Relaxed point defects in Sc2Ti2N3 (C2/m)

Each is one defect in a periodic cell, named by the atoms that it adds and removes. Nearby atoms may have rearranged, and its site needn't be the most stable one. Unless it was free, the lattice is the bulk crystal's, which may come from another functional.

One interstitial Pd atom (N30PdSc20Ti20), relaxed in r2SCAN with the lattice free:
71
Lattice="-3.9111 -7.8326 -5.1444 3.9111 -7.8326 5.1444 -10.612 0 0.0119" pbc="T T T"
N -3.935 -7.809 -5.036
Sc -10.646 -7.814 -4.36
N -6.908 -7.815 -3.783
N -12.188 -6.256 -3.789
N -12.147 -9.399 -3.688
Ti -8.168 -9.396 -3.328
Ti -2.862 -7.801 -3.283
Ti -8.182 -6.231 -3.29
Ti -6.31 -10.983 -1.815
Ti -6.313 -7.801 -1.791
Ti -11.606 -6.231 -1.772
Ti -11.605 -3.119 -1.761
Ti -11.641 -12.527 -1.731
Ti -11.619 -9.396 -1.734
Ti -6.321 -4.692 -1.749
N -7.64 -9.399 -1.374
N -7.606 -12.539 -1.309
N -2.291 -10.957 -1.267
N -2.267 -7.815 -1.291
N -7.599 -6.256 -1.273
N -2.276 -4.67 -1.311
N -7.579 -3.127 -1.258
Sc -9.143 -14.125 -0.708
Sc -3.843 -12.503 -0.671
Sc -9.157 -10.981 -0.725
Sc -3.825 -9.391 -0.711
Sc -9.142 -7.814 -0.702
Sc -3.806 -6.232 -0.737
Sc -9.119 -4.699 -0.655
Sc -3.829 -3.127 -0.704
Sc -9.048 -1.64 -0.464
N -5.292 -14.078 0.048
N 0.019 -12.534 0.034
N -5.297 -10.957 0.016
N 0.022 -9.396 0.037
N -5.241 -7.809 -0.037
N -10.584 -6.246 0.034
N -5.283 -4.702 0.037
N -5.287 -1.563 0.034
N 0.033 -3.124 0.054
Sc -6.829 -9.472 0.546
Sc -6.758 -12.531 0.738
Sc -1.388 -7.81 0.733
Sc -1.421 -4.67 0.742
Sc -1.458 -14.064 0.808
Sc -1.435 -10.96 0.774
Sc -6.733 -6.292 0.79
Sc -6.719 -3.149 0.808
Sc -1.439 -1.559 0.781
N -8.297 -10.959 1.34
N -2.898 -6.205 1.326
N -2.973 -3.124 1.338
N -2.988 -12.503 1.382
N -2.942 -9.397 1.353
N -8.368 -7.818 1.37
N -8.27 -4.706 1.392
Ti -4.07 -7.764 1.725
Ti 1.057 -12.525 1.82
Ti -4.271 -10.951 1.844
Ti 1.046 -9.392 1.819
Ti 1.035 -6.233 1.832
Ti -4.235 -4.695 1.814
Ti 1.046 -3.15 1.886
Pd -5.983 -8.747 2.613
Ti -2.399 -9.392 3.396
Ti -2.388 -6.233 3.383
Ti -7.895 -7.764 3.502
N 1.589 -9.397 3.862
N -3.597 -7.818 3.856
N 1.545 -6.205 3.889
Sc 0.035 -7.81 4.482
